Relaxed structures: CuTi on amorphous ZrO2

The learned potential PET-MAD made the oxide and the electrode by melting and quenching. DFT then relaxed the atoms toward forces of 0.1 eV/Å.

A periodic stack of oxide and electrode (Cu41O84Ti41Zr42), relaxed in r2SCAN:
208
Lattice="10.5 0 0 0 10.5 0 0 0 25.4296" pbc="T T T"
Zr 1.953 2.627 0.076
Zr 2.066 8.154 0.238
Zr 9.63 0.443 0.392
Zr 7.35 2.964 0.526
O 3.284 4.126 0.667
Zr 9.78 5.67 0.651
O 0.735 9.616 0.88
O 3.137 1.213 1.038
O 3.596 6.659 1.044
O 5.916 9.618 1.062
O 0.751 4.114 1.2
O 0.938 6.725 1.158
O 6.307 7.035 1.175
O 0.55 1.617 1.456
O 5.918 1.737 1.561
O 3.177 9.132 1.608
O 8.62 4.318 1.701
O 5.899 4.394 1.689
O 8.472 1.627 1.864
O 8.61 9.594 1.872
Zr 2.261 5.287 2.084
O 8.987 6.835 2.167
Zr 4.8 8.035 2.2
Zr 1.935 0.193 2.335
Zr 6.99 0.164 2.593
Zr 7.261 5.863 2.744
Zr 10.094 2.743 2.969
Zr 5.397 3.18 3.34
O 3.502 4.366 3.429
Zr 9.265 8.366 3.521
O 5.41 6.682 3.6
O 2.7 6.842 3.606
O 5.481 9.43 3.627
O 3.916 1.837 3.675
O 1.329 1.762 3.754
O 0.712 4.377 3.812
O 0.373 9.674 3.935
O 7.158 4.242 4.029
O 2.843 9.944 4.02
O 6.362 1.402 4.226
O 7.789 7.141 4.322
O 7.916 9.668 4.443
O 9.367 1.701 4.553
O 0.086 7.128 4.71
Zr 1.833 8.284 4.792
Zr 4.421 0.343 4.946
Zr 2.604 3.055 4.926
Zr 3.974 5.967 5.128
O 4.903 3.864 5.331
Zr 6.307 8.217 5.348
Zr 0.726 0.819 5.643
O 4.024 8.219 5.569
Zr 0.309 5.294 5.673
Zr 7.856 0.765 5.846
O 2.886 1.289 5.965
O 0.786 2.852 6.066
Zr 6.871 4.43 6.099
O 2.44 4.789 6.052
O 5.857 6.269 6.087
O 5.958 10.213 6.278
O 8.914 5.083 6.392
O 1.538 9.367 6.568
O 7.188 2.532 6.652
O 9.69 0.226 6.883
Ti 3.24 8.106 7.399
Ti 2.524 5.554 7.89
Cu 0.666 3.199 7.986
Ti 5.716 6.691 7.98
Ti 0.18 8.974 7.997
Ti 8.726 5.75 8.215
Cu 8.079 8.255 8.21
Ti 6.14 9.809 8.205
Ti 6.874 2.31 8.52
Cu 4.56 3.732 8.648
Ti 8.951 0.514 8.72
Cu 4.434 1.369 9.37
Cu 6.709 4.621 9.367
Cu 0.423 5.281 9.399
Cu 1.719 7.549 9.506
Ti 2.725 10.034 9.522
Cu 0.778 1.224 9.61
Cu 4.595 8.226 9.655
Cu 9.691 3.126 9.873
Ti 2.314 3.217 9.986
Cu 9.626 7.461 9.953
Cu 6.928 7.026 10.109
Ti 4.353 5.61 10.206
Cu 6.682 0.85 10.377
Cu 8.671 5.359 10.779
Ti 7.902 9.236 10.775
Ti 0.442 9.605 10.873
Cu 2.053 5.789 11.17
Cu 8.992 0.983 11.34
Ti 4.898 2.807 11.349
Cu 4.851 10.174 11.295
Ti 7.735 3.133 11.459
Cu 2.937 8.27 11.591
Cu 6.392 5.327 11.882
Ti 2.65 0.851 11.967
Cu 0.503 2.034 12.035
Cu 0.205 7.359 12.07
Ti 5.417 7.874 12.092
Ti 0.014 4.482 12.233
Ti 2.761 3.693 12.648
Ti 8.133 7.178 12.59
Cu 4.212 5.671 12.834
Ti 6.595 1.203 12.896
Ti 9.554 9.74 13.262
Cu 1.615 8.974 13.425
Cu 8.254 4.753 13.544
Ti 1.776 6.21 13.656
Ti 6.891 9.299 13.741
Ti 9.188 2.194 13.912
Ti 5.893 3.729 13.884
Ti 4.133 9.927 13.931
Ti 4 1.913 14.2
Cu 3.732 7.493 14.343
Cu 1.292 3.113 14.443
Cu 9.877 6.767 14.359
Ti 6.026 6.563 14.58
Ti 1.201 0.686 14.705
Ti 3.493 4.575 15.344
Cu 6.125 0.768 15.408
Ti 10.152 4.557 15.379
Cu 0.175 8.768 15.44
Cu 8.175 8.139 15.492
Ti 8.894 0.236 15.706
Cu 7.971 5.663 15.785
Cu 2.567 8.948 15.845
Cu 1.492 6.794 15.995
Cu 5.285 8.751 15.996
Ti 7.572 2.861 16.122
Cu 3.83 0.377 16.423
Cu 4.968 2.63 16.492
Cu 2.424 2.378 16.564
Cu 5.882 4.88 16.77
Ti 10.355 2.245 16.982
Cu 1.491 4.654 17.032
Ti 3.723 6.857 17.218
Ti 9.883 6.993 17.331
Ti 0.935 10.089 17.444
Ti 6.848 7.189 17.473
Cu 8.775 4.399 17.643
Cu 8.985 9.28 17.708
Ti 6.597 10.268 17.686
Ti 3.872 4.204 18.215
O 3.388 7.669 18.91
O 7.009 1.099 18.997
O 0.068 2.472 19.113
O 10.061 6.675 19.136
Zr 2.033 1.847 19.256
O 6.958 6.871 19.378
O 1.503 10.021 19.367
O 3.865 0.992 19.527
O 5.587 9.563 19.489
Zr 0.401 4.768 19.593
Zr 8.614 2.152 19.692
O 2.438 3.846 19.72
O 8.83 4.276 19.692
Zr 6.818 4.856 19.756
O 4.837 4.59 19.922
Zr 3.494 9.429 19.949
Zr 3.511 6.123 20.288
Zr 0.288 8.247 20.464
Zr 5.633 1.089 20.599
O 1.459 6.367 20.582
O 8.824 8.904 20.648
O 6.931 2.872 20.75
Zr 6.77 8.38 20.714
O 4.788 7.645 21.224
O 2.284 8.629 21.519
O 1.885 1.751 21.561
O 0.372 4.158 21.597
O 6.892 10.394 21.604
O 9.255 1.466 21.701
O 6.779 5.467 21.821
O 4.035 10.24 21.823
O 4.87 2.436 21.92
O 3.045 5.223 22.097
O 9.995 6.897 22.091
O 0.192 9.656 22.238
Zr 3.122 3.233 22.42
Zr 8.73 10.035 22.428
Zr 1.926 0.1 22.732
Zr 1.171 5.793 22.728
Zr 6.379 3.603 22.826
O 8.438 3.892 22.801
O 7.458 8.058 22.758
Zr 4.066 8.351 23.042
Zr 10.093 2.833 23.052
Zr 8.418 6.07 23.069
O 4.615 4.246 23.731
O 1.554 3.685 23.774
O 2.317 7.116 23.9
O 3.309 1.752 24.006
O 5.435 9.668 24.015
O 10.149 5.262 24.111
O 0.616 1.134 24.168
O 5.255 7.122 24.242
O 2.848 9.585 24.289
O 6.229 2.023 24.413
O 8.421 9.92 24.489
O 6.926 4.64 24.714
O 9.008 2.312 24.89
O 8.429 6.949 24.93
Zr 6.879 8.368 24.924
Zr 4.802 0.757 25.14
Zr 4.972 5.335 25.363

A periodic stack of oxide and electrode (Cu41O84Ti41Zr42), relaxed in r2SCAN:
208
Lattice="10.5 0 0 0 10.5 0 0 0 25.5772" pbc="T T T"
Zr 8.304 1.598 0.278
Zr 6.901 8.279 0.257
O 0.501 5.13 0.438
Zr 4.283 10.245 0.525
Zr 4.12 3.076 0.644
O 7.666 3.611 0.82
O 7.409 10.327 0.859
Zr 10.11 6.712 1.017
O 2.179 2.396 1.106
O 6.226 6.438 1.134
O 10.041 2.606 1.156
O 2.394 10.048 1.325
O 5.276 8.755 1.488
O 10.388 0.091 1.693
O 2.892 7.334 1.671
O 4.818 1.318 1.842
O 8.404 8.117 1.823
O 4.375 4.558 1.984
Zr 4.613 6.887 2.44
O 8.992 5.624 2.502
O 8.023 1.558 2.594
Zr 8.632 9.975 2.554
Zr 1.125 1.752 2.657
Zr 8.717 3.556 2.693
O 0.329 7.592 2.766
Zr 2.058 8.67 2.929
Zr 5.826 1.038 3.648
O 0.014 3.164 3.588
O 1.454 0.069 3.826
O 3.948 8.463 3.792
O 6.926 9.833 3.805
O 2.761 2.616 3.866
O 5.992 3.039 3.911
Zr 4.113 4.158 3.994
O 2.868 5.745 4.02
Zr 9.227 6.989 4.014
O 5.427 5.906 4.204
O 9.415 9.241 4.463
O 8.35 3.975 4.707
O 4.306 0.591 4.946
O 10.374 5.857 5.138
O 1.691 8.376 5.123
O 7.654 7.458 5.185
O 7.016 1.163 5.561
O 0.665 1.753 5.73
Zr 10.254 3.658 5.707
Zr 1.888 6.287 5.652
Zr 3.715 9.232 5.716
Zr 0.506 10.162 5.664
Zr 7.644 9.617 5.792
Zr 2.78 1.97 5.919
Zr 6.857 3.141 5.89
O 4.511 3.326 5.96
O 1.817 4.114 6.049
Zr 5.915 6.742 6.004
O 3.748 7.127 6.343
O 5.724 8.844 6.351
O 2.352 0.008 6.589
O 9.254 0.133 6.675
O 6.247 4.944 6.998
O 8.779 3.134 7.077
Ti 4.673 3.668 7.877
Ti 1.704 4.428 8.009
Cu 0.06 6.778 8.035
Ti 8.657 1.367 8.122
Cu 9.741 9.204 8.084
Ti 3.446 6.774 8.3
Cu 5.905 1.023 8.399
Ti 5.65 8.757 8.405
Cu 3.391 10.204 8.409
Cu 8.096 7.433 8.555
Ti 9.353 4.348 8.729
Ti 6.287 5.729 8.845
Cu 0.562 1.807 9.022
Cu 3.009 2.196 8.969
Cu 6.981 3.026 9.073
Cu 1.475 8.688 9.116
Cu 7.697 9.821 9.362
Ti 3.438 4.699 10.137
Ti 1.182 6.315 10.185
Cu 9.829 8.105 10.208
Cu 9.895 0.042 10.324
Cu 1.01 3.671 10.315
Cu 1.937 0.3 10.42
Cu 9.081 2.488 10.41
Cu 5.086 2.821 10.406
Ti 4.604 0.434 10.486
Ti 3.614 8.505 10.602
Cu 6.481 8.262 10.73
Cu 5.065 6.396 10.889
Cu 8.207 6.377 10.85
Ti 6.989 4.185 11.247
Ti 7.336 0.982 11.292
Cu 2.918 2.443 11.492
Cu 9.723 4.414 11.665
Ti 0.297 1.701 12.135
Ti 8.475 8.775 12.248
Ti 1.137 9.037 12.168
Cu 4.462 4.422 12.421
Cu 1.817 4.493 12.399
Ti 2.926 6.714 12.431
Cu 3.255 0.33 12.61
Ti 10.394 6.61 12.612
Ti 5.711 9.573 12.722
Ti 5.438 1.97 13.047
Ti 6.057 6.684 13.121
Ti 8.254 2.804 13.247
Cu 8.233 5.422 13.323
Cu 3.499 8.771 13.725
Ti 7.748 0.37 14.004
Ti 2.406 2.395 14.092
Cu 6.06 4.245 14.25
Ti 0.225 4.258 14.291
Cu 10.024 9.205 14.254
Cu 1.634 10.434 14.356
Ti 3.348 5.081 14.707
Ti 1.592 7.339 14.708
Cu 7.289 8.47 14.677
Ti 10.242 1.547 14.762
Ti 9.309 6.921 15.159
Ti 4.426 0.418 15.29
Cu 6.568 2.125 15.498
Cu 8.373 3.936 15.468
Cu 6.989 6.094 15.548
Ti 4.83 7.563 15.581
Cu 4.188 2.894 16.01
Cu 2.651 9.293 16.157
Cu 9.002 9.862 16.412
Cu 6.647 10.246 16.365
Cu 1.084 5.604 16.453
Ti 1.261 3.14 16.717
Cu 0.302 8.18 16.734
Ti 6.27 4.196 16.974
Ti 0.77 0.243 17.142
Ti 8.924 2.004 17.152
Cu 3.497 4.928 17.278
Ti 7.438 7.917 17.262
Ti 9.266 5.244 17.396
Ti 2.624 7.225 17.521
Ti 4.639 9.315 17.668
Ti 3.084 1.461 17.891
Cu 5.261 6.508 17.882
Ti 5.696 1.372 18.031
O 6.186 3.289 18.68
O 2.073 3.138 18.824
O 9.897 6.013 19.022
O 1.564 0.285 19.08
O 7.696 8.308 19.103
O 8.73 1.888 19.19
Zr 1.247 5.104 19.319
O 1.923 7.106 19.303
O 3.941 8.915 19.429
Zr 8.379 10.259 19.419
Zr 0.419 2.044 19.473
O 6.403 0.3 19.587
O 4.199 1.922 19.639
Zr 4.336 3.969 19.676
Zr 7.755 3.57 19.936
O 5.451 6.111 20.074
O 9.976 8.967 20.215
Zr 8.94 7.197 20.308
Zr 3.711 7.119 20.435
Zr 4.543 0.083 20.451
O 10.422 3.855 20.587
O 2.83 5.019 20.78
O 8.1 5.359 20.902
Zr 1.208 9.635 21.068
O 5.975 3.854 21.195
O 0.173 1.022 21.265
O 2.808 0.363 21.588
O 8.135 10.485 21.664
O 8.295 2.726 21.804
O 5.128 8.769 21.817
O 2.493 8.176 21.85
O 7.684 7.75 21.986
Zr 6.415 6.11 22.07
O 10.018 6.539 22.172
O 5.396 0.912 22.291
O 4.354 6.273 22.314
Zr 9.557 4.415 22.397
O 3.938 3.102 22.61
Zr 9.387 1.121 22.848
Zr 6.642 9.722 22.8
O 0.156 9.529 22.943
Zr 6.135 2.796 22.969
Zr 2.896 4.93 23.105
O 0.972 4.435 23.179
Zr 3.2 1.341 23.287
O 7.461 4.724 23.298
Zr 3.894 8.004 23.543
Zr 9.516 7.923 23.556
O 7.361 1.417 23.982
O 9.6 2.998 23.994
O 1.404 1.452 24.142
O 6.028 6.861 24.103
O 7.979 9.03 24.192
O 2.848 6.573 24.287
O 2.885 9.75 24.381
O 5.401 9.325 24.543
O 5.508 3.827 24.74
O 9.656 0.509 24.818
O 2.848 3.84 24.844
O 4.438 1.425 24.892
O 8.609 6.597 25.11
Zr 0.822 3.367 25.178
Zr 6.931 5.19 25.285
O 0.224 8.226 25.273
Zr 0.947 10.135 25.285

A periodic stack of oxide and electrode (Cu41O84Ti41Zr42), relaxed in r2SCAN:
208
Lattice="10.5 0 0 0 10.5 0 0 0 25.5812" pbc="T T T"
O 4.996 10.332 0.003
O 9.105 4.69 0.149
Zr 8.6 9.519 0.087
Zr 4.418 8.429 0.28
Zr 8.21 2.75 0.37
Zr 2.227 5.642 0.382
O 5.648 6.851 0.473
O 1.21 0.732 0.559
Zr 2.537 2.284 0.748
O 8.954 0.873 0.88
O 6.403 1.825 0.857
O 6.781 4.407 0.856
O 8.442 6.936 1.312
O 3.191 7.025 1.442
O 7.071 9.329 1.381
O 3.072 4.145 1.735
Zr 5.245 3.629 1.858
O 4.002 1.477 1.985
O 0.862 5.437 2.078
O 9.799 9.258 2.083
O 9.174 3.029 2.239
Zr 5.825 0.299 2.289
Zr 10.429 0.823 2.25
Zr 9.323 5.326 2.317
O 4.554 9.071 2.359
O 1.485 2.257 2.679
Zr 8.001 8.411 3.043
O 1.536 10.113 3.12
Zr 4.337 7.132 3.201
O 6.404 7.223 3.23
O 6.301 2.51 3.297
O 4.974 5.116 3.256
Zr 1.882 4.18 3.545
Zr 0.751 8.267 3.509
O 9.598 7.039 3.62
O 7.274 10.26 3.679
Zr 2.988 0.94 3.79
O 7.922 4.797 3.775
O 2.397 7.298 4.084
O 9.755 1.092 4.159
O 3.479 2.894 4.273
O 10.472 4.098 4.309
O 4.856 0.525 4.383
Zr 8.722 2.899 4.357
Zr 6.65 6.045 4.917
Zr 5.357 2.726 5.107
O 7.643 8.224 5.195
O 0.019 8.999 5.22
O 4.692 6.844 5.298
O 2.192 4.907 5.388
O 2.179 0.706 5.688
O 7.407 1.871 5.736
Zr 6.947 10.141 5.794
Zr 0.175 0.459 6.005
O 6.125 4.36 6.035
O 9.943 2.581 6.26
O 8.153 5.956 6.297
Zr 2.855 6.673 6.279
Ti 0.577 4.276 6.449
Zr 9.313 7.681 6.436
O 0.455 6.338 6.593
O 4.811 1.718 6.759
O 2.5 8.655 6.81
O 5.439 9.544 6.924
Zr 3.665 10.449 7.077
Ti 8.517 2.1 7.52
Ti 7.396 4.777 7.641
Cu 8.526 9.948 7.837
Cu 2.975 4.309 8.154
Ti 4.888 2.642 8.39
Ti 0.523 6.176 8.535
Cu 7.244 7.865 8.476
Ti 1.649 8.839 8.551
Cu 0.042 0.315 8.691
Ti 1.81 2.117 8.757
Cu 6.179 10.147 8.941
Cu 9.636 4.175 9.001
Cu 3.013 6.473 9.011
Ti 5.452 5.458 9.362
Cu 7.385 3.328 9.747
Cu 8.097 5.918 9.836
Ti 9.532 8.239 9.801
Ti 4.378 8.336 9.868
Ti 3.422 0.331 10.073
Cu 1.495 4.357 10.078
Cu 10.018 2.239 10.222
Ti 8.237 0.604 10.256
Cu 5.805 1.652 10.483
Cu 3.651 3.049 10.485
Cu 6.893 7.948 10.811
Cu 10.233 5.897 10.903
Ti 1.701 7.53 11.014
Ti 0.741 10.181 11.067
Ti 3.742 5.365 11.366
Ti 1.63 2.194 11.597
Cu 6.604 5.746 11.731
Cu 5.647 3.607 11.83
Ti 5.913 10.036 11.784
Ti 8.759 3.912 11.95
Cu 8.601 9.33 12.112
Cu 4.643 7.595 12.206
Cu 1.281 5.085 12.392
Cu 8.731 6.827 12.461
Cu 4.25 1.545 12.551
Cu 7.16 1.714 12.595
Ti 3.042 9.481 12.631
Ti 9.733 1.163 12.802
Ti 0.28 8.369 13.252
Cu 0.363 3.317 13.594
Ti 3.131 3.644 13.575
Cu 5.114 5.537 13.61
Ti 6.703 7.796 13.568
Cu 1.907 0.96 13.735
Ti 2.683 6.588 13.709
Cu 7.591 5.075 14.005
Ti 7.815 10.367 14.341
Ti 5.148 10.468 14.348
Ti 10.017 5.639 14.393
Ti 5.958 3.1 14.461
Cu 4.442 7.896 14.791
Ti 8.745 2.503 14.962
Ti 8.926 8.04 15.33
Cu 2.782 9.697 15.279
Ti 10.414 10.473 15.332
Cu 1.707 4.817 15.442
Cu 1.038 2.329 15.551
Ti 3.72 1.875 15.661
Cu 6.377 6.262 15.7
Ti 1.172 7.684 15.709
Ti 4.109 4.977 15.886
Cu 6.437 8.78 16.003
Cu 6.541 1.228 16.208
Cu 10.332 4.155 16.685
Ti 7.632 4.204 16.831
Cu 1.837 0.519 17.049
Cu 4.682 10.207 17.003
Cu 5.255 3.154 17.127
Cu 9.797 6.371 17.079
Ti 4.633 7.378 17.281
Ti 8.245 9.932 17.316
Cu 0.236 9.042 17.535
Ti 9.757 1.859 17.609
Cu 2.741 8.85 17.65
Ti 2.16 3.266 17.677
Ti 2.11 6.19 17.857
Ti 7.438 7.14 17.859
O 1.113 1.806 18.499
O 8.263 3.129 18.454
O 8.563 0.66 18.888
O 5.652 6.794 18.93
Zr 6.611 1.874 18.969
Zr 4.81 4.864 19.143
O 7.739 8.678 19.139
O 2.649 4.552 19.164
O 1.497 6.904 19.56
Zr 5.587 8.767 19.712
O 0.464 9.822 19.847
O 5.577 0.294 19.905
O 5.162 2.962 20.216
O 0.313 3.376 20.3
Zr 8.888 3.933 20.25
O 2.854 0.189 20.443
Zr 1.137 1.371 20.488
Zr 2.098 8.658 20.502
Zr 9.026 9.757 20.454
O 7.162 5.151 20.622
Zr 1.247 5.204 20.667
O 9.764 5.744 20.719
O 7.464 2.479 21.046
O 4.057 8.227 21.037
Zr 4.315 1.352 21.237
O 4.511 5.214 21.49
O 6.671 7.973 21.549
O 10.003 1.019 21.62
O 2.524 2.405 21.641
Zr 8.122 6.567 21.849
O 9.513 8.183 21.761
O 7.708 10.426 21.807
Zr 6.28 3.99 22.147
O 1.948 6.948 22.064
O 8.887 3.857 22.415
O 1.49 9.441 22.501
O 1.261 4.467 22.621
Zr 3.997 6.789 22.596
O 5.129 0.329 22.82
Zr 8.461 1.672 22.788
O 4.727 2.825 22.841
Zr 6.513 9.312 23.126
O 6.716 5.638 23.279
Zr 0.353 7.705 23.305
Zr 2.89 3.527 23.439
O 9.288 6.267 23.481
O 4.934 8.115 23.779
O 6.974 2.785 23.912
Zr 10.198 4.429 23.978
O 3.414 5.477 24.152
O 7.569 0.279 24.299
O 2.877 1.487 24.28
O 9.608 2.427 24.397
O 7.644 8.146 24.404
Zr 1.714 10.26 24.355
Zr 5.359 1.565 24.567
O 10.359 9.238 24.571
O 0.807 6.313 24.78
O 2.583 8.669 24.972
O 1.539 3.715 25.117
Zr 7.303 6.183 25.327
O 4.314 3.11 25.454

A periodic stack of oxide and electrode (Cu41O84Ti41Zr42), relaxed in r2SCAN:
208
Lattice="10.5 0 0 0 10.5 0 0 0 25.4146" pbc="T T T"
Zr 7.133 5.472 0.34
Zr 10.039 3.842 0.438
Zr 3.703 7.094 0.402
Zr 8.909 8.852 0.449
O 2.726 0.183 0.493
O 4.959 8.769 0.525
O 8.728 2.096 0.607
O 1.282 2.506 0.744
Zr 6.656 2.058 0.985
O 1.966 7.994 0.999
O 0.935 4.992 1.169
O 5.296 6.043 1.193
O 0.149 10.222 1.165
O 7.405 7.581 1.32
O 5.475 0.562 1.679
O 6.454 3.961 1.738
O 9.906 7.625 1.75
O 8.007 10.036 1.775
O 3.415 3.639 1.865
O 8.632 5.138 1.86
Zr 2.025 9.667 2.19
Zr 6.069 9.143 2.259
Zr 9.57 1.027 2.4
Zr 1.038 6.502 2.43
O 3.261 6.549 2.52
O 10.028 3.052 2.656
Zr 4.692 4.893 2.769
Zr 1.71 3.012 2.903
O 7.638 1.863 3.025
O 1.267 0.918 3.192
Zr 8.383 7.037 3.18
O 3.897 9.394 3.177
Zr 7.933 3.871 3.411
O 6.197 7.658 3.658
O 1.487 8.298 3.72
O 1.71 4.775 3.781
O 10.22 6.319 4.008
O 5.843 3.772 4.08
O 6.302 10.218 4.184
O 9.484 0.418 4.289
O 3.331 2.35 4.364
O 7.694 5.586 4.454
Zr 3.308 7.404 4.484
Zr 4.352 0.524 4.625
O 4.122 5.502 4.693
O 8.584 8.299 4.735
Zr 7.719 1.162 5.141
O 0.544 2.794 5.328
Zr 0.794 0.749 5.44
O 8.298 3.205 5.455
Zr 6.469 8.606 5.575
O 2.683 10.295 5.556
Zr 4.489 3.594 5.653
Zr 10.333 7.691 5.693
O 5.72 1.797 5.787
Zr 1.002 4.794 5.793
O 1.877 6.813 5.91
O 4.462 8.219 5.868
Zr 7.545 5.143 6.543
O 9.725 5.766 6.482
O 0.071 9.583 6.524
O 7.522 10.1 6.697
O 2.796 4.24 6.937
O 7.258 7.188 6.92
Ti 9.643 2.745 6.962
O 5.631 4.725 6.955
Ti 3.677 9.667 7.128
Ti 9.196 0.244 7.55
Ti 5.869 0.742 7.489
Ti 2.211 6.801 7.967
Ti 7.65 8.493 8.308
Cu 1.261 0.897 8.353
Ti 1.637 3.439 8.425
Ti 4.227 4.722 8.412
Ti 10.139 5.755 8.432
Ti 0.424 8.702 8.43
Cu 4.789 7.428 8.577
Cu 8.331 3.887 8.912
Cu 5.879 2.76 9.139
Ti 3.602 1.255 9.297
Cu 5.49 9.64 9.423
Cu 7.719 1.228 9.492
Cu 10.015 2.132 9.65
Ti 2.938 9.014 9.709
Cu 9.498 10.114 9.923
Cu 6.07 5 10.04
Cu 2.074 4.918 10.174
Cu 9.08 7.655 10.182
Cu 6.454 7.385 10.321
Ti 1.111 7.067 10.562
Cu 8.168 5.634 10.832
Ti 1.181 0.439 10.88
Ti 4.021 6.561 10.852
Ti 4.062 3.403 11.034
Cu 7.57 3.207 11.079
Ti 10.164 4.257 11.128
Ti 5.811 1.2 11.218
Ti 7.54 9.507 11.294
Cu 1.597 2.772 11.413
Cu 3.336 0.993 12.03
Ti 4.96 9.118 11.975
Ti 9.14 1.002 12.139
Ti 10.277 8.918 12.145
Cu 2.483 9.147 12.231
Cu 9.716 6.564 12.549
Cu 2.837 4.926 12.551
Ti 5.924 4.855 12.586
Ti 7.095 7.255 12.742
Cu 1.784 7.063 13.008
Cu 8.548 4.452 13.122
Cu 7.363 2.39 13.357
Cu 10.394 2.661 13.404
Cu 6.627 0.166 13.487
Cu 4.936 2.459 13.536
Cu 4.248 7.007 13.479
Ti 0.869 0.057 13.886
Ti 2.346 2.517 13.992
Ti 0.727 5.024 13.953
Ti 4.122 0.195 14.295
Ti 8.543 9.211 14.263
Cu 2.729 8.653 14.628
Cu 0.19 7.835 14.692
Ti 3.888 4.564 14.807
Cu 5.936 8.719 14.77
Cu 8.909 1.165 14.89
Ti 8.441 6.335 14.855
Cu 5.956 6.276 15.085
Ti 6.604 3.885 15.179
Cu 2.205 6.308 15.439
Cu 6.151 1.277 15.637
Ti 9.351 3.765 15.55
Cu 0.635 2.025 15.768
Cu 2.266 0.107 16.114
Cu 4.135 7.505 16.218
Ti 3.813 2.21 16.543
Cu 10.384 5.945 16.466
Cu 7.506 10.009 16.575
Ti 1.696 4.164 16.745
Cu 9.103 8.009 16.712
Ti 10.221 10.303 16.754
Ti 1.522 8.163 16.901
Ti 4.612 9.806 16.907
Cu 8.087 2.098 17.009
Ti 4.811 5.359 17.246
Ti 7.816 5.315 17.307
Ti 6.557 7.739 17.294
Cu 5.977 3.191 17.517
O 0.219 0.191 18.526
O 3.23 2.022 18.459
O 1.555 4.165 18.69
O 1.803 7.733 18.729
O 4.162 9.74 18.769
Zr 2.252 0.35 18.944
O 4.242 5.743 19.125
O 8.126 5.065 19.17
O 6.049 7.753 19.204
Zr 10.072 4.289 19.32
O 8.953 2.56 19.443
Zr 3.595 3.746 19.438
Zr 3.751 7.744 19.462
O 7.711 0.441 19.761
Zr 6.831 2.367 20.05
Zr 6.392 5.794 19.985
Zr 6.081 9.81 19.982
Zr 9.715 0.813 20.181
O 5.329 1.13 20.381
O 10.315 6.021 20.406
Zr 0.617 7.801 20.427
O 1.111 1.667 20.607
O 9.772 9.25 20.64
O 2.151 9.537 20.565
O 5.564 3.977 20.688
O 4.643 8.687 21.155
O 2.694 4.083 21.278
O 2.427 7.167 21.386
O 9.998 3.797 21.489
O 7.142 8.878 21.67
O 7.709 5.599 21.83
O 5.162 6.23 21.834
O 9.022 0.734 22.14
O 7.25 2.708 22.156
Zr 1.22 2.995 22.178
Zr 2.989 9.06 22.389
Zr 9.67 5.571 22.544
O 10.226 7.553 22.535
Zr 8.965 9.188 22.597
Zr 6.173 4.409 22.789
Zr 3.076 5.632 22.784
Zr 5.881 7.896 22.969
O 1.164 4.937 23.152
O 4.285 4.052 23.381
O 4.711 9.777 23.38
O 1.572 10.008 23.397
Zr 8.247 1.808 23.71
O 3.683 7.504 23.683
O 2.291 2.115 23.754
O 10.236 2.505 23.993
O 6.206 6.171 24.121
O 7.807 8.317 24.11
O 9.498 10.275 24.376
O 7.06 3.612 24.623
O 9.13 5.239 24.574
O 6.755 0.81 24.683
Zr 0.917 0.763 24.78
O 3.017 5.419 24.961
Zr 4.641 0.208 25.143
Zr 3.133 3.38 25.159
O 4.733 2.264 25.387
